Relaxed surfaces of ScTaRu2 (Fm-3m)

Miller indices refer to the conventional cell with roughly a = 6.3 Å. A slab's termination, or an adsorbate's site, needn't be the most stable one. Unless it was free, the lattice is the bulk crystal's, which may come from another functional.

A (110) slab (14 Ru, 7 Sc and 7 Ta atoms), relaxed in PBEsol:
28
Lattice="4.4455 0 0 0 6.2868 0 0 0 28.2364" pbc="T T F"
Sc 0 0 7.188
Ru 2.223 1.625 7.592
Ta 0 3.143 7.59
Ru 2.223 4.662 7.592
Ta 2.223 0 9.568
Ru 0 1.555 9.672
Sc 2.223 3.143 9.712
Ru 0 4.732 9.672
Sc 0 0 11.873
Ru 2.223 1.571 11.908
Ta 0 3.143 11.907
Ru 2.223 4.716 11.908
Ta 2.223 0 14.118
Ru 0 1.565 14.118
Sc 2.223 3.143 14.118
Ru 0 4.722 14.118
Ru 2.223 1.571 16.328
Ta 0 3.143 16.329
Ru 2.223 4.716 16.328
Sc 0 0 16.363
Sc 2.223 3.143 18.525
Ru 0 1.555 18.565
Ru 0 4.732 18.565
Ta 2.223 0 18.668
Ru 2.223 1.625 20.645
Ta 0 3.143 20.646
Ru 2.223 4.662 20.645
Sc 0 0 21.048

A (111) slab (8 Ru, 4 Sc and 4 Ta atoms), relaxed in PBEsol with the first 6 atoms held:
16
Lattice="4.4455 0 0 -2.2227 3.8499 0 0 0 28.5114" pbc="T T F"
Ru 2.223 1.283 11.987
Ta 0 0 12.895
Ru 0 2.567 13.802
Sc 2.223 1.283 14.709
Ru 0 0 15.617
Ta 0 2.567 16.524
Sc 0 0 7.444
Ru 0 2.567 8.489
Ta 2.223 1.283 9.23
Ru 0 0 10.167
Sc 0 2.567 11.072
Ru 2.223 1.283 17.428
Sc 0 0 18.341
Ru 0 2.567 19.26
Ta 2.223 1.283 20.1
Ru 0 0 20.829

A (331) slab (32 Ru, 16 Sc and 16 Ta atoms), relaxed in PBEsol:
64
Lattice="4.4455 0 0 0 19.3773 0 0 0 26.4384" pbc="T T F"
Sc 0 0.056 7.477
Ru 0 8.08 8.045
Ru 2.223 17.885 8.03
Ta 0 16.356 8.318
Ta 2.223 6.68 8.395
Sc 2.223 3.502 8.621
Sc 0 13.193 8.627
Ru 2.223 14.883 8.637
Ru 0 5.153 8.694
Ru 0 1.975 9.327
Ru 2.223 11.653 9.341
Ta 2.223 0.54 9.601
Ta 0 10.146 9.612
Ru 2.223 8.686 9.999
Ru 0 18.369 10.002
Sc 0 7.13 10.417
Sc 2.223 16.836 10.378
Ru 2.223 5.585 10.72
Ru 0 15.27 10.678
Ta 2.223 13.735 10.923
Ta 0 4.055 10.99
Ru 2.223 2.601 11.408
Ru 0 12.257 11.362
Sc 2.223 10.73 11.748
Sc 0 1.038 11.781
Ru 0 9.184 12.154
Ru 2.223 18.878 12.15
Ta 2.223 7.646 12.536
Ta 0 17.331 12.517
Ru 0 6.119 12.894
Ru 2.223 15.803 12.852
Sc 0 14.273 13.181
Sc 2.223 4.594 13.257
Ru 2.223 12.748 13.545
Ru 0 3.065 13.586
Ta 2.223 1.537 13.922
Ta 0 11.222 13.902
Ru 2.223 9.683 14.285
Ru 0 19.366 14.288
Sc 0 8.137 14.69
Sc 2.223 17.829 14.658
Ru 0 16.266 15.03
Ru 2.223 6.61 15.077
Ta 2.223 14.812 15.449
Ta 0 5.133 15.516
Ru 0 13.282 15.718
Ru 2.223 3.597 15.761
Sc 2.223 11.737 16.021
Sc 0 2.031 16.06
Ru 2.223 0.498 16.436
Ru 0 10.181 16.44
Ta 2.223 8.721 16.826
Ta 0 18.328 16.837
Ru 0 7.214 17.097
Ru 2.223 16.893 17.111
Ru 2.223 13.714 17.744
Ru 0 3.984 17.801
Sc 2.223 5.675 17.812
Sc 0 15.365 17.818
Ta 0 12.187 18.043
Ta 2.223 2.512 18.121
Ru 0 0.983 18.409
Ru 2.223 10.788 18.394
Sc 2.223 18.811 18.962

A (221) slab (20 Ru, 10 Sc and 10 Ta atoms), relaxed in PBEsol:
40
Lattice="4.4455 0 0 0 13.3364 0 0 0 25.3781" pbc="T T F"
Ru 2.223 4.378 7.697
Sc 2.223 9.652 7.985
Ta 0 3.033 8.188
Ru 2.223 1.541 8.645
Ru 0 8.143 8.66
Sc 0 13.229 8.753
Ta 2.223 6.619 9.044
Ru 0 5.215 9.555
Ru 2.223 11.776 9.602
Ta 0 10.384 10.031
Sc 2.223 3.695 10.145
Ru 0 2.19 10.606
Ru 2.223 8.899 10.581
Ta 2.223 0.687 11.04
Sc 0 7.432 11.102
Ru 0 12.628 11.603
Ru 2.223 5.93 11.651
Ta 0 4.439 12.189
Sc 2.223 11.137 12.161
Ru 2.223 2.95 12.715
Ru 0 9.645 12.664
Sc 0 1.458 13.217
Ta 2.223 8.157 13.189
Ru 0 6.665 13.727
Ru 2.223 13.304 13.775
Sc 2.223 5.163 14.276
Ta 0 11.909 14.338
Ru 0 3.696 14.797
Ru 2.223 10.406 14.772
Sc 0 8.9 15.233
Ta 2.223 2.212 15.347
Ru 0 0.819 15.777
Ru 2.223 7.38 15.823
Ta 0 5.977 16.334
Sc 2.223 12.703 16.625
Ru 2.223 4.452 16.718
Ru 0 11.054 16.733
Ta 2.223 9.563 17.19
Sc 0 2.943 17.393
Ru 0 8.218 17.681

A (211) slab (16 Ru, 8 Sc and 8 Ta atoms), relaxed in PBEsol:
32
Lattice="4.4455 0 0 0 10.8891 0 0 0 23.8831" pbc="T T F"
Sc 0 0.084 7.38
Ru 0 2.738 7.71
Ta 0 5.481 7.665
Ru 0 8.088 7.655
Sc 2.223 7.354 8.569
Ta 2.223 1.857 8.728
Ru 2.223 4.621 8.724
Ru 2.223 10.116 8.753
Ru 0 0.886 10.032
Ru 0 6.345 10.02
Ta 0 9.092 9.957
Sc 0 3.601 10.06
Ru 2.223 2.711 11.311
Ta 2.223 5.487 11.275
Ru 2.223 8.154 11.269
Sc 2.223 10.865 11.277
Ta 0 1.773 12.608
Ru 0 4.549 12.572
Sc 0 7.284 12.606
Ru 0 9.995 12.614
Sc 2.223 3.659 13.823
Ru 2.223 0.914 13.863
Ru 2.223 6.374 13.851
Ta 2.223 9.056 13.927
Ru 0 8.032 15.13
Ru 0 2.639 15.159
Ta 0 5.402 15.155
Sc 0 10.795 15.314
Ta 2.223 1.779 16.218
Ru 2.223 4.521 16.173
Ru 2.223 10.061 16.228
Sc 2.223 7.175 16.503
